Relaxed point defects in Cu2MgSiS4 (Pmn21)

Each is one defect in a periodic cell, named by the atoms that it adds and removes. Nearby atoms may have rearranged, and its site needn't be the most stable one. Unless it was free, the lattice is the bulk crystal's, which may come from another functional.

One interstitial Na atom (Cu16Mg8NaS32Si8, charge -1), relaxed in r2SCAN:
65
Lattice="7.5434 6.4059 -6.17 7.5434 -6.4059 -6.17 -7.5434 6.4059 -6.17" pbc="T T T"
S 7.566 4.491 -16.414
S 5.492 7.423 -16.228
Cu 5.635 5.255 -15.42
S 3.8 1.914 -13.388
S 3.875 8.434 -13.357
S 11.3 1.94 -13.337
S 1.869 5.432 -13.175
S 5.845 5.353 -13.141
S 7.551 2.322 -13.018
Cu 1.801 1.117 -12.39
Cu 5.685 1.156 -12.358
Mg 3.811 4.179 -12.381
Si 7.568 4.355 -12.367
Cu 2.023 7.648 -12.414
Cu 13.209 1.125 -12.317
Cu 9.408 1.168 -12.314
Cu 5.673 7.493 -12.307
Si 1.25 3.563 -11.926
Na -0.089 6.267 -11.597
S 7.509 -1.876 -10.228
S 7.587 4.438 -10.23
S 2.072 0.976 -10.059
S 5.475 1.099 -10.092
S 0.059 4.221 -10.103
S -2.024 7.466 -10.11
S 2.023 7.452 -10.068
S 3.759 -2.349 -9.987
S 11.321 -2.31 -9.956
S 9.596 1.076 -10.046
S 5.509 7.445 -10.042
S 3.852 4.178 -9.907
Cu 5.525 -1.064 -9.273
Cu 9.448 -1.115 -9.259
Si 3.75 2.12 -9.344
Si 11.337 2.087 -9.323
Mg 7.527 2.184 -9.281
Cu -1.853 5.263 -9.275
Si 3.776 8.451 -9.297
Mg 0.005 8.685 -9.281
Cu 1.947 -1.17 -9.221
Mg 0.024 2.024 -9.165
Cu 1.904 5.247 -9.226
Cu 5.728 5.292 -9.215
S 3.603 2.138 -7.217
S 5.672 -0.994 -7.067
S 1.74 -1.057 -6.961
S -5.78 5.335 -6.988
S -1.689 5.393 -6.993
S 5.875 5.374 -6.957
S 7.449 -4.119 -6.931
S 1.729 5.412 -6.94
S 7.521 2.305 -6.827
S -0.009 2.309 -6.747
Mg 3.851 -2.176 -6.285
Cu 5.207 1.023 -6.237
Cu 1.869 1.092 -6.167
Mg -3.724 4.247 -6.244
Mg 3.799 4.312 -6.227
Si 7.585 4.339 -6.214
Si 0.018 4.377 -6.18
S 2.055 1.044 -3.897
S 3.806 -2.293 -3.803
Si 3.786 2.054 -3.157
Mg 0.02 2.273 -3.154
Cu 1.946 -1.13 -3.094

One interstitial Na atom (Cu16Mg8NaS32Si8, atomic moments summing to 0.5 μB), relaxed in r2SCAN:
65
Lattice="7.5434 6.4059 -6.17 7.5434 -6.4059 -6.17 -7.5434 6.4059 -6.17" pbc="T T T"
S 7.552 4.468 -16.401
S 5.515 7.438 -16.277
Cu 5.661 5.295 -15.416
S 3.775 8.143 -13.41
S 3.775 2.004 -13.28
S 11.318 1.997 -13.339
S 7.649 2.396 -13.095
S 1.703 5.377 -13.139
S 5.845 5.377 -13.14
Cu 9.428 1.139 -12.368
Cu 13.208 1.138 -12.368
Cu 1.686 1.277 -12.377
Cu 5.864 1.276 -12.375
Si 7.592 4.409 -12.391
Mg 3.774 4.265 -12.341
Cu 1.838 7.553 -12.333
Cu 5.711 7.551 -12.332
Na 3.775 -0.014 -11.335
S -0.027 4.533 -10.252
S 7.575 4.533 -10.252
S 7.541 -1.939 -10.231
S 9.576 1.032 -10.108
S 1.783 1.143 -10.058
S 5.765 1.142 -10.057
S 2.059 7.474 -10.068
S 5.488 7.474 -10.066
S 3.774 -2.281 -9.964
S -2.059 7.469 -10.023
S 11.317 -2.268 -9.898
S 3.773 4.145 -9.901
Si 11.317 1.998 -9.371
Mg 0.004 8.625 -9.364
Si 3.774 2.056 -9.28
Mg -0.135 2.312 -9.284
Mg 7.682 2.312 -9.284
Cu 1.899 5.287 -9.258
Cu 5.648 5.285 -9.26
Si 3.774 8.487 -9.298
Cu 9.432 -1.11 -9.244
Cu 1.878 -1.036 -9.244
Cu 5.671 -1.039 -9.246
Cu -1.936 5.283 -9.22
S 3.774 2.073 -7.1
S 1.764 -0.963 -6.967
S 5.784 -0.963 -6.968
S 1.688 5.392 -6.986
S 5.859 5.391 -6.988
S 7.443 -4.01 -6.925
S -5.747 5.365 -6.93
S -1.793 5.364 -6.931
S -0.003 2.348 -6.831
S 7.55 2.348 -6.831
Mg -3.77 3.887 -6.33
Mg 3.774 -2.165 -6.214
Si 7.5 -1.997 -6.221
Mg 3.774 4.296 -6.195
Si -0.019 4.382 -6.188
Si 7.567 4.382 -6.188
Cu 1.897 1.203 -6.136
Cu 5.65 1.201 -6.135
S 2.063 1.063 -3.854
S 3.773 -2.333 -3.75
Mg 0.001 2.219 -3.194
Si 3.774 2.099 -3.095
Cu 1.941 -1.121 -3.048

One interstitial Na atom (Cu40Mg20NaS80Si20, charge +1), relaxed in r2SCAN:
161
Lattice="15.0869 0 0 7.5434 -6.4059 -12.3401 7.5434 12.8117 -6.17" pbc="T T T"
S 15.099 4.454 -16.399
S 22.621 4.454 -16.399
S 17.141 7.43 -16.196
S 20.576 7.43 -16.197
S 24.684 7.443 -16.23
S 28.122 7.443 -16.23
S 18.859 4.058 -16.075
S 26.403 4.122 -16.08
Si 18.859 1.982 -15.534
Si 26.402 2.072 -15.461
Mg 15.091 2.198 -15.495
Mg 22.627 2.197 -15.496
Cu 13.197 5.279 -15.415
Cu 17.005 5.257 -15.395
Cu 20.715 5.257 -15.397
Cu 24.523 5.281 -15.414
S 18.858 1.661 -13.415
S 11.314 1.972 -13.322
S 18.866 8.4 -13.295
S 26.403 8.368 -13.333
S 16.791 -1.075 -13.152
S 20.928 -1.074 -13.153
S 13.356 -1.036 -13.139
S 24.364 -1.037 -13.138
S 16.878 5.343 -13.105
S 20.845 5.342 -13.106
S 13.4 5.377 -13.141
S 24.323 5.375 -13.14
S 15.008 8.753 -13.057
S 22.711 8.753 -13.058
S 15.066 -4.12 -13.01
S 22.65 -4.12 -13.01
S 15.09 2.305 -13.027
S 22.624 2.304 -13.027
Mg 18.857 3.825 -12.559
Mg 11.317 -2.199 -12.39
Mg 18.86 -2.209 -12.406
Si 15.068 -2.077 -12.383
Si 22.651 -2.076 -12.383
Mg 11.319 4.228 -12.414
Si 15.108 4.344 -12.376
Si 22.615 4.342 -12.375
Cu 16.842 7.726 -12.36
Cu 20.899 7.674 -12.377
Cu 9.427 -5.284 -12.31
Cu 13.202 -5.286 -12.31
Cu 16.955 -5.262 -12.336
Cu 20.763 -5.264 -12.335
Cu 9.414 1.136 -12.336
Cu 13.214 1.136 -12.335
Cu 16.908 1.098 -12.334
Cu 20.806 1.097 -12.332
Cu 13.194 7.53 -12.326
Cu 24.524 7.53 -12.328
Na 18.859 6.277 -11.438
S 7.55 -1.948 -10.244
S 15.08 -1.948 -10.244
S 15.1 4.459 -10.24
S 22.618 4.457 -10.239
S 9.59 1.048 -10.059
S 13.039 1.047 -10.058
S 17.13 1.038 -10.063
S 20.586 1.037 -10.062
S 9.596 7.443 -10.059
S 13.036 7.444 -10.058
S 11.315 4.116 -9.952
S 18.858 4.072 -10.007
S 17.101 7.544 -10.015
S 20.619 7.54 -10.016
S 11.314 -2.306 -9.919
S 18.858 -2.299 -9.942
S 11.315 10.517 -9.94
S 18.859 10.578 -9.915
Mg 7.536 -4.198 -9.35
Mg 15.097 -4.199 -9.351
Si 11.315 -4.345 -9.291
Si 18.86 -4.342 -9.304
Cu 16.988 -1.134 -9.256
Cu 20.73 -1.137 -9.256
Si 18.858 2.036 -9.3
Si 11.315 2.072 -9.307
Mg 7.551 2.202 -9.306
Mg 15.079 2.203 -9.308
Cu 9.444 5.27 -9.258
Cu 13.188 5.269 -9.259
Si 11.316 8.475 -9.305
Mg 15.007 8.675 -9.286
Mg 22.71 8.673 -9.287
Cu 9.447 -1.12 -9.25
Cu 13.182 -1.123 -9.25
Cu 16.993 5.294 -9.243
Cu 20.725 5.291 -9.242
Si 18.862 8.563 -9.246
S 11.315 1.967 -7.167
S 18.858 1.978 -7.169
S 11.315 8.362 -7.167
S 18.859 8.404 -7.128
S 5.807 -1.009 -6.979
S 9.261 -1.019 -6.975
S 13.371 -1.019 -6.976
S 16.825 -1.01 -6.978
S 9.262 5.361 -6.985
S 13.371 5.363 -6.987
S 16.826 5.38 -6.975
S 20.894 5.381 -6.975
S 9.28 11.769 -6.96
S 13.355 11.769 -6.961
S 16.801 11.784 -6.962
S 20.92 11.784 -6.963
S 7.53 2.307 -6.853
S 15.098 2.307 -6.854
S 7.536 8.717 -6.844
S 15.094 8.717 -6.843
Mg 18.859 -2.193 -6.233
Mg 11.316 -2.137 -6.215
Si 7.528 -2.018 -6.219
Si 15.103 -2.02 -6.22
Cu 5.661 1.152 -6.156
Cu 9.411 1.155 -6.169
Cu 13.217 1.153 -6.168
Cu 16.967 1.153 -6.158
Mg 11.317 4.212 -6.228
Mg 18.86 4.214 -6.204
Si 7.537 4.35 -6.222
Si 15.095 4.35 -6.222
Cu 9.406 7.534 -6.205
Cu 13.224 7.533 -6.204
Cu 20.758 7.549 -6.153
Cu 16.959 7.55 -6.155
Mg 11.318 10.601 -6.208
Mg 18.861 10.662 -6.192
Si 7.552 10.76 -6.201
Si 15.082 10.76 -6.2
S 7.541 -1.92 -4.08
S 15.09 -1.922 -4.08
S 7.525 4.453 -4.084
S 15.106 4.453 -4.084
S 5.491 1.049 -3.88
S 17.138 1.049 -3.881
S 9.587 1.065 -3.891
S 13.044 1.065 -3.891
S 9.572 7.414 -3.936
S 13.059 7.414 -3.935
S 5.493 7.454 -3.88
S 17.138 7.454 -3.882
S 3.771 4.11 -3.753
S 11.315 4.116 -3.766
Cu 5.634 -1.12 -3.07
Cu 9.428 -1.091 -3.067
Cu 13.204 -1.093 -3.067
Cu 16.996 -1.118 -3.07
Si 3.771 2.068 -3.115
Si 11.316 2.074 -3.129
Mg 7.537 2.212 -3.135
Mg 15.094 2.212 -3.135
Cu 5.637 5.283 -3.075
Cu 9.427 5.255 -3.09
Cu 13.204 5.253 -3.09
Cu 16.993 5.285 -3.075
S 3.772 1.96 -0.973
S 11.316 1.952 -0.991
